Relaxed surfaces of Sn13O24 (P42/m)

Miller indices refer to the conventional cell with roughly a = 17.2 Å, c = 3.2 Å. A slab's termination, or an adsorbate's site, needn't be the most stable one. Unless it was free, the lattice is the bulk crystal's, which may come from another functional.

A (100) slab (48 O and 26 Sn atoms), relaxed in r2SCAN with the first 39 atoms held:
74
Lattice="3.2075 0 0 0 17.2198 0 0 0 31.4356" pbc="T T F"
O 1.604 2.708 11.486
Sn 0 3.995 11.736
O 1.604 5.275 12.003
O 0 0.42 12.396
Sn 1.604 7.298 12.41
O 0 14.165 12.486
O 1.604 9.319 12.825
Sn 0 10.6 13.088
O 1.604 11.883 13.351
O 0 7.035 13.691
O 0 3.573 13.756
Sn 1.604 13.905 13.766
O 1.604 15.934 14.146
Sn 0 0 14.4
O 1.604 1.286 14.654
Sn 1.604 3.315 15.034
O 0 13.647 15.044
O 0 10.185 15.109
O 1.604 5.337 15.449
Sn 0 6.619 15.712
O 1.604 7.901 15.975
O 0 3.055 16.314
Sn 1.604 9.922 16.391
O 0 16.799 16.405
O 1.604 11.945 16.798
Sn 0 13.225 17.064
O 1.604 14.512 17.314
O 0 6.212 17.735
O 0 9.659 17.673
Sn 1.604 16.544 17.677
O 1.604 1.353 18.086
Sn 0 2.646 18.327
O 1.604 3.93 18.591
Sn 1.604 5.946 19.015
O 0 16.297 18.962
O 0 12.8 19.08
O 1.604 7.966 19.437
Sn 0 9.244 19.696
O 1.604 10.524 19.955
O 0 4.852 7.172
Sn 1.604 13.745 7.606
Sn 0 1.232 7.728
O 1.604 2.504 8.086
Sn 1.604 4.565 8.314
O 0 14.851 8.448
O 0 11.669 8.522
O 1.604 6.759 8.654
Sn 0 7.89 9.154
O 1.604 9.233 9.155
Sn 1.604 11.248 9.738
O 0 0.84 9.825
O 0 4.474 9.756
O 1.604 13.338 10.07
Sn 0 14.651 10.494
O 1.604 15.874 10.765
Sn 1.604 0.706 11.104
O 0 7.59 11.126
O 0 10.935 11.054
O 0 5.636 20.294
Sn 1.604 12.527 20.345
O 0 2.318 20.384
O 1.604 14.551 20.735
Sn 0 15.832 21.03
O 0 12.341 21.631
Sn 1.604 1.938 21.692
O 0 8.82 21.695
O 1.604 4.003 22.329
Sn 0 5.358 22.27
O 1.604 6.503 22.713
Sn 1.604 8.659 23.144
O 1.604 10.694 23.529
Sn 0 12.057 23.647
O 1.604 13.172 24.14
O 0 8.295 24.261

A (110) slab (48 O and 26 Sn atoms), relaxed in r2SCAN:
74
Lattice="3.2075 0 0 0 24.3525 0 0 0 27.6802" pbc="T T F"
O 0 1.986 7.025
Sn 0 10.023 7.436
O 1.604 8.853 7.942
O 0 6.335 8.005
Sn 1.604 2.303 8.174
O 1.604 19.953 8.172
Sn 1.604 6.951 9.017
Sn 0 19.158 9.099
O 1.604 0.489 9.207
O 0 3.04 9.349
O 1.604 17.98 9.785
O 0 15.473 10.13
O 0 7.823 10.151
Sn 1.604 11.795 10.202
Sn 0 23.958 10.214
O 1.604 5.307 10.312
O 1.604 22.746 10.605
O 0 20.363 10.763
Sn 0 4.249 11.028
Sn 1.604 16.286 11.011
O 1.604 10.002 11.253
O 0 12.459 11.297
O 0 0.763 11.814
O 1.604 3.141 11.767
Sn 0 8.835 11.899
Sn 1.604 21.003 11.892
O 0 17.146 12.156
O 1.604 14.678 12.427
O 1.604 7.781 12.669
O 0 5.354 12.762
O 0 21.925 12.819
Sn 1.604 1.509 12.978
Sn 0 13.608 13.041
O 1.604 19.386 13.087
O 0 9.976 13.648
O 1.604 12.439 13.719
Sn 1.604 6.088 13.84
Sn 0 18.264 13.84
O 0 2.2 14.033
O 1.604 24.09 13.961
O 1.604 17.143 14.594
Sn 0 22.921 14.639
Sn 1.604 10.668 14.703
O 0 6.822 14.918
O 0 14.604 14.862
O 1.604 4.395 15.011
O 1.604 21.851 15.253
O 0 19.383 15.524
Sn 0 3.341 15.782
Sn 1.604 15.526 15.788
O 1.604 9.035 15.914
O 0 11.413 15.867
O 1.604 2.174 16.427
O 0 24.07 16.383
Sn 0 7.927 16.653
Sn 1.604 20.242 16.669
O 0 16.166 16.918
O 1.604 13.783 17.075
O 1.604 6.869 17.368
Sn 1.604 0.381 17.478
O 0 4.353 17.529
Sn 0 12.57 17.466
O 0 21.056 17.55
O 1.604 18.549 17.895
O 0 9.136 18.331
O 1.604 11.687 18.474
Sn 0 17.37 18.581
Sn 1.604 5.225 18.663
Sn 1.604 9.873 19.506
O 1.604 16.576 19.509
O 1.604 3.323 19.738
O 0 5.841 19.675
Sn 0 2.154 20.244
O 0 10.19 20.656

A (100) slab (48 O and 26 Sn atoms), relaxed in r2SCAN with the first 40 atoms held:
74
Lattice="3.2075 0 0 0 17.2198 0 0 0 31.2444" pbc="T T F"
O 0 4.419 11.491
O 0 0.923 11.609
Sn 1.604 11.274 11.555
O 1.604 13.29 11.98
Sn 0 14.574 12.244
O 1.604 15.867 12.484
O 0 11.007 12.835
Sn 1.604 0.676 12.893
O 0 7.561 12.897
O 1.604 2.708 13.257
Sn 0 3.995 13.506
O 1.604 5.275 13.773
O 0 0.42 14.166
Sn 1.604 7.298 14.18
O 0 14.165 14.256
O 1.604 9.319 14.596
Sn 0 10.6 14.858
O 1.604 11.883 15.121
O 0 3.573 15.526
O 0 7.035 15.461
Sn 1.604 13.905 15.537
O 1.604 15.934 15.916
Sn 0 0 16.17
O 1.604 1.286 16.425
Sn 1.604 3.315 16.804
O 0 13.647 16.815
O 0 10.185 16.88
O 1.604 5.337 17.22
Sn 0 6.619 17.482
O 1.604 7.901 17.745
O 0 3.055 18.084
Sn 1.604 9.922 18.161
O 0 16.799 18.175
O 1.604 11.945 18.568
Sn 0 13.225 18.834
O 1.604 14.512 19.084
O 0 9.659 19.444
Sn 1.604 16.544 19.448
O 0 6.212 19.505
O 1.604 1.353 19.857
O 0 8.429 6.313
Sn 1.604 8.585 7.501
O 1.604 10.692 7.693
O 1.604 13.189 8.188
Sn 0 11.881 8.279
O 0 4.984 8.938
O 0 8.487 8.868
Sn 1.604 15.329 8.885
Sn 0 1.366 9.549
O 1.604 2.611 9.77
Sn 1.604 4.708 10.109
O 0 11.582 10.234
O 0 14.886 10.172
O 1.604 6.766 10.611
Sn 0 7.967 10.884
O 1.604 9.313 11.102
Sn 0 2.645 20.08
O 1.604 3.924 20.423
Sn 1.604 5.976 20.75
O 0 12.906 20.838
O 0 16.385 20.752
O 1.604 7.944 21.192
Sn 0 9.303 21.504
O 1.604 10.542 21.685
O 0 2.214 22.138
O 0 5.723 22.11
Sn 1.604 12.562 22.226
O 1.604 14.737 22.594
Sn 0 15.935 22.775
Sn 1.604 1.785 23.4
O 0 8.715 23.439
O 0 12.449 23.394
Sn 0 6.848 23.817
O 1.604 6.157 24.691

A (210) slab (96 O and 52 Sn atoms), relaxed in r2SCAN with the first 89 atoms held:
148
Lattice="3.2075 0 0 0 38.5047 0 0 0 32.0847" pbc="T T F"
Sn 1.604 2.329 11.371
O 1.604 15.056 11.381
O 0 19.905 11.439
Sn 0 26.953 11.643
O 0 34.001 11.848
O 1.604 0.346 11.905
Sn 1.604 13.073 11.916
O 1.604 25.69 11.991
O 0 30.542 11.989
Sn 0 37.589 12.246
O 1.604 11.09 12.461
O 0 2.692 12.635
Sn 1.604 23.705 12.559
O 1.604 36.331 12.586
Sn 0 9.801 12.826
O 0 16.85 13.035
O 1.604 21.711 13.091
Sn 1.604 34.336 13.112
O 0 13.411 13.182
Sn 0 20.446 13.43
O 0 27.474 13.624
O 1.604 32.343 13.634
Sn 1.604 6.518 13.744
O 1.604 19.182 13.768
O 0 24.046 13.817
Sn 0 31.076 13.972
O 0 38.157 14.23
O 1.604 4.493 14.279
Sn 1.604 17.189 14.3
O 1.604 29.812 14.335
O 0 34.688 14.375
Sn 0 3.234 14.633
O 1.604 15.197 14.841
O 0 10.337 14.852
Sn 1.604 27.814 14.877
O 1.604 1.981 14.973
O 0 6.884 15.032
Sn 0 13.933 15.175
O 0 20.978 15.424
Sn 1.604 0 15.494
O 1.604 12.67 15.527
O 1.604 25.835 15.46
O 0 17.527 15.564
Sn 0 24.572 15.813
O 0 31.621 15.955
O 1.604 36.524 16.014
Sn 1.604 10.69 16.111
O 1.604 23.307 16.147
O 0 28.168 16.136
Sn 0 35.271 16.355
O 0 3.817 16.613
O 1.604 8.693 16.652
Sn 1.604 21.316 16.687
O 1.604 34.012 16.708
O 0 0.348 16.757
Sn 0 7.428 17.016
O 0 14.459 17.17
O 1.604 19.322 17.219
Sn 1.604 31.987 17.244
O 1.604 6.162 17.354
O 0 11.031 17.363
Sn 0 18.059 17.558
O 0 25.093 17.806
Sn 1.604 4.169 17.875
O 1.604 16.794 17.896
O 0 21.655 17.952
Sn 0 28.703 18.161
O 1.604 2.174 18.401
Sn 1.604 14.799 18.429
O 0 35.813 18.352
O 1.604 27.415 18.527
Sn 0 0.915 18.742
O 0 7.963 18.998
O 1.604 12.815 18.997
O 0 4.503 19.14
Sn 1.604 25.432 19.072
O 1.604 38.159 19.082
Sn 0 11.551 19.344
O 0 18.599 19.549
O 1.604 23.449 19.606
Sn 1.604 36.176 19.617
O 1.604 10.288 19.692
O 0 15.14 19.69
Sn 0 22.187 19.947
O 1.604 34.193 20.162
Sn 1.604 8.303 20.26
O 1.604 20.929 20.287
O 0 25.795 20.336
Sn 0 32.904 20.527
O 1.604 30.573 6.937
O 0 25.747 7.142
Sn 0 29.469 7.474
O 1.604 28.147 7.728
O 0 36.798 7.722
Sn 1.604 26.115 8.246
O 1.604 24.038 8.837
O 0 19.241 8.905
Sn 1.604 36.671 8.903
Sn 0 3.99 9.089
O 1.604 34.616 9.276
Sn 0 22.881 9.363
O 1.604 21.602 9.468
O 0 29.928 9.48
O 0 26.466 9.672
Sn 0 33.446 9.918
O 0 2.07 10.049
Sn 1.604 19.532 10.033
O 1.604 32.183 10.093
O 0 37.003 10.269
O 1.604 4.208 10.444
O 1.604 17.431 10.523
O 0 12.804 10.722
Sn 1.604 30.145 10.737
Sn 0 16.298 11.128
O 0 23.368 11.304
O 1.604 28.244 11.372
O 0 1.561 20.711
Sn 1.604 18.924 20.767
O 0 36.455 20.807
O 1.604 6.266 20.905
Sn 0 4.998 21.074
O 0 12.051 21.322
O 1.604 16.98 21.321
O 0 8.516 21.523
O 1.604 3.861 21.741
Sn 0 15.678 21.664
Sn 1.604 29.646 21.726
O 0 22.683 21.945
O 1.604 14.491 22.036
Sn 1.604 1.77 22.082
O 0 19.249 22.07
O 1.604 27.53 22.243
Sn 0 26.218 22.302
Sn 1.604 12.468 22.692
O 1.604 25.066 22.818
O 0 29.979 22.873
O 1.604 10.432 23.247
O 0 1.677 23.265
Sn 1.604 22.971 23.358
Sn 0 9.108 23.504
O 0 16.355 23.638
O 0 12.883 23.821
O 1.604 20.906 23.927
Sn 0 19.617 24.021
O 1.604 8.016 24.071
O 0 23.288 24.486
O 1.604 18.496 24.722
Sn 1.604 16.262 24.958

A (310) slab (96 O and 52 Sn atoms), relaxed in r2SCAN with the first 86 atoms held:
148
Lattice="3.2075 0 0 0 54.4539 0 0 0 28.9637" pbc="T T F"
Sn 0 16.936 11.364
O 0 27.217 11.367
O 1.604 15.648 11.524
O 1.604 42.14 11.594
O 0 30.642 11.708
Sn 1.604 13.613 11.759
Sn 0 40.84 11.759
O 0 51.039 11.81
O 1.604 39.54 11.925
O 1.604 11.579 11.994
O 0 0.01 12.151
Sn 0 10.291 12.154
Sn 1.604 37.496 12.206
O 1.604 8.994 12.326
O 0 20.493 12.276
O 1.604 35.446 12.451
Sn 1.604 6.913 12.57
O 0 23.937 12.585
Sn 0 34.146 12.608
O 0 44.344 12.609
O 1.604 32.847 12.764
Sn 0 3.533 13.014
Sn 1.604 30.798 13.008
O 0 47.789 12.958
O 0 13.779 13.059
O 1.604 2.206 13.193
O 1.604 28.75 13.262
O 0 17.234 13.407
Sn 0 27.451 13.414
Sn 1.604 0.166 13.452
O 0 37.655 13.5
O 1.604 26.152 13.584
O 1.604 52.581 13.701
O 0 41.075 13.794
Sn 1.604 24.109 13.882
Sn 0 51.284 13.86
O 1.604 49.99 14.019
O 1.604 22.055 14.135
O 0 10.544 14.208
Sn 0 20.752 14.316
O 0 30.954 14.307
Sn 1.604 47.941 14.257
O 1.604 19.451 14.472
O 1.604 45.894 14.492
Sn 0 44.593 14.648
Sn 1.604 17.404 14.706
O 0 34.39 14.657
O 0 0.347 14.756
O 1.604 43.289 14.828
O 1.604 15.355 14.945
Sn 0 14.06 15.104
Sn 1.604 41.236 15.082
O 0 24.269 15.17
O 1.604 12.764 15.263
O 1.604 39.193 15.38
Sn 1.604 10.725 15.511
O 0 27.69 15.463
Sn 0 37.893 15.55
O 0 48.111 15.557
O 1.604 36.594 15.702
O 1.604 8.685 15.77
Sn 0 7.357 15.95
O 0 51.566 15.905
O 0 17.556 16.005
Sn 1.604 34.547 15.955
O 1.604 32.497 16.2
Sn 1.604 3.977 16.394
O 0 21.001 16.355
Sn 0 31.199 16.356
O 0 41.407 16.378
O 1.604 29.899 16.512
O 1.604 1.896 16.638
O 0 44.851 16.688
Sn 0 0.6 16.809
O 0 10.881 16.813
Sn 1.604 27.849 16.758
O 1.604 25.804 17.039
O 1.604 53.766 16.97
O 0 14.306 17.154
Sn 0 24.504 17.205
Sn 1.604 51.731 17.205
O 0 34.703 17.255
O 1.604 23.204 17.37
O 1.604 49.696 17.44
O 0 38.128 17.596
Sn 0 48.408 17.6
O 0 40.328 7.124
O 1.604 45.096 7.594
O 0 33.598 7.963
Sn 0 43.929 7.983
O 1.604 42.592 8.084
Sn 1.604 40.498 8.28
O 1.604 38.359 8.541
O 0 26.793 8.793
O 1.604 35.863 8.842
Sn 0 37.143 8.921
Sn 1.604 33.742 9.122
O 0 51.12 9.26
O 1.604 31.61 9.352
O 1.604 29.112 9.628
Sn 0 30.39 9.728
O 0 40.619 9.735
Sn 1.604 26.993 9.953
O 0 44.141 10.036
O 1.604 24.907 10.35
Sn 1.604 50.928 10.433
O 0 13.49 10.543
Sn 0 23.672 10.506
O 1.604 48.794 10.522
O 0 33.906 10.562
O 1.604 18.161 10.879
Sn 1.604 20.448 10.895
O 0 37.347 10.909
O 1.604 46.271 10.961
Sn 0 47.552 10.972
Sn 1.604 44.13 11.306
O 0 6.753 11.389
O 0 4.138 17.575
Sn 1.604 21.215 17.657
Sn 0 17.793 17.992
O 1.604 19.074 18.003
O 0 27.998 18.055
Sn 1.604 44.897 18.069
O 1.604 47.183 18.085
O 1.604 16.55 18.441
O 0 31.439 18.402
O 0 51.855 18.42
Sn 1.604 14.417 18.531
Sn 0 41.673 18.458
O 1.604 40.438 18.614
O 0 21.204 18.928
Sn 1.604 38.352 19.011
O 0 24.726 19.229
Sn 0 34.954 19.236
O 1.604 36.233 19.336
O 1.604 33.735 19.612
O 0 14.225 19.704
Sn 1.604 31.603 19.841
Sn 0 28.201 20.043
O 1.604 29.481 20.121
O 0 38.552 20.171
O 1.604 26.985 20.423
Sn 1.604 24.847 20.683
O 1.604 22.753 20.88
Sn 0 21.416 20.981
O 0 31.747 21.001
O 1.604 20.248 21.37
O 0 25.017 21.839

A (100) slab (96 O and 52 Sn atoms), relaxed in r2SCAN:
148
Lattice="6.415 0 0 0 17.2198 0 0 0 31.4998" pbc="T T F"
O 4.811 10.997 7.122
O 1.604 10.775 7.357
O 1.604 13.269 7.73
Sn 3.266 12.042 7.857
Sn 6.357 12.042 7.857
O 4.811 13.435 7.899
Sn 1.604 8.966 8.21
Sn 1.604 15.399 8.449
O 3.36 8.331 8.491
O 6.262 8.331 8.491
Sn 4.811 15.472 8.507
O 0.006 4.918 8.558
O 3.202 4.918 8.558
Sn 0.008 1.357 9.126
Sn 3.199 1.357 9.126
O 1.604 2.593 9.416
O 4.811 2.578 9.403
Sn 1.604 4.671 9.714
Sn 4.811 4.651 9.692
O 0.022 14.945 9.739
O 3.185 14.945 9.739
O 3.213 11.552 9.794
O 6.409 11.552 9.794
O 1.604 6.732 10.282
O 4.811 6.62 10.396
O 1.604 9.342 10.425
Sn 3.267 7.876 10.499
Sn 6.355 7.876 10.499
O 4.811 9.251 10.795
O 0.006 4.369 11.11
O 3.202 4.369 11.11
Sn 1.604 11.301 11.146
O 0 0.894 11.183
O 3.208 0.894 11.183
Sn 4.811 11.246 11.154
O 1.604 13.296 11.492
O 4.811 13.274 11.496
Sn 3.209 14.588 11.795
Sn 6.413 14.588 11.795
O 1.604 15.86 12.016
O 4.811 15.863 11.985
O 0.019 10.998 12.38
O 3.188 10.998 12.38
Sn 1.604 0.684 12.47
Sn 4.811 0.688 12.468
O 0.02 7.621 12.524
O 3.187 7.621 12.524
O 1.604 2.677 12.926
O 4.811 2.682 12.92
Sn 0 3.994 13.077
Sn 3.207 3.994 13.077
O 1.604 5.277 13.418
O 4.811 5.285 13.411
O 3.21 0.363 13.734
O 6.412 0.363 13.734
Sn 1.604 7.282 13.798
Sn 4.811 7.294 13.773
O 3.209 14.162 13.801
O 6.413 14.162 13.801
O 1.604 9.326 14.155
O 4.811 9.33 14.153
Sn 0.003 10.597 14.433
Sn 3.204 10.597 14.433
O 1.604 11.886 14.647
O 4.811 11.882 14.64
O 3.208 3.599 15.135
O 6.414 3.599 15.135
O 3.213 7.06 15.069
O 6.409 7.06 15.069
Sn 1.604 13.908 15.109
Sn 4.811 13.906 15.111
O 1.604 15.93 15.503
O 4.811 15.929 15.506
Sn 0 0 15.75
Sn 3.208 0 15.75
O 1.604 1.291 15.994
O 4.811 1.289 15.996
Sn 1.604 3.314 16.388
Sn 4.811 3.311 16.391
O 0.006 10.159 16.431
O 3.202 10.159 16.431
O 0.001 13.621 16.365
O 3.207 13.621 16.365
O 1.604 5.338 16.859
O 4.811 5.334 16.853
Sn 3.211 6.623 17.067
Sn 6.412 6.623 17.067
O 1.604 7.89 17.347
O 4.811 7.894 17.344
O 0.002 3.058 17.699
O 3.206 3.058 17.699
Sn 1.604 9.926 17.727
Sn 4.811 9.938 17.702
O 0.003 16.857 17.766
O 3.205 16.857 17.766
O 1.604 11.935 18.089
O 4.811 11.943 18.082
Sn 0 13.226 18.423
Sn 3.208 13.226 18.423
O 1.604 14.537 18.58
O 4.811 14.542 18.574
O 3.228 9.599 18.976
O 6.395 9.599 18.976
Sn 1.604 16.532 19.032
Sn 4.811 16.536 19.03
O 3.227 6.222 19.12
O 6.396 6.222 19.12
O 1.604 1.356 19.515
O 4.811 1.359 19.483
Sn 0.002 2.632 19.705
Sn 3.206 2.632 19.705
O 1.604 3.945 20.004
O 4.811 3.924 20.008
Sn 1.604 5.974 20.346
O 0 16.326 20.316
O 3.207 16.326 20.316
Sn 4.811 5.918 20.354
O 3.213 12.85 20.39
O 6.409 12.85 20.39
O 1.604 7.969 20.705
Sn 0.06 9.343 21.001
Sn 3.148 9.343 21.001
O 4.811 7.878 21.074
O 1.604 10.6 21.103
O 4.811 10.488 21.217
O 0.006 5.668 21.706
O 3.202 5.668 21.706
O 3.23 2.275 21.761
O 6.393 2.275 21.761
Sn 4.811 12.549 21.786
Sn 1.604 12.569 21.808
O 1.604 14.642 22.097
O 4.811 14.627 22.084
Sn 3.216 15.863 22.374
Sn 6.407 15.863 22.374
O 3.213 12.302 22.942
O 6.409 12.302 22.942
Sn 1.604 1.748 22.993
O 0.153 8.889 23.008
O 3.055 8.889 23.008
Sn 4.811 1.821 23.05
Sn 4.811 8.253 23.29
O 1.604 3.784 23.601
Sn 0.058 5.178 23.642
Sn 3.149 5.178 23.642
O 4.811 3.95 23.77
O 4.811 6.445 24.143
O 1.604 6.223 24.377
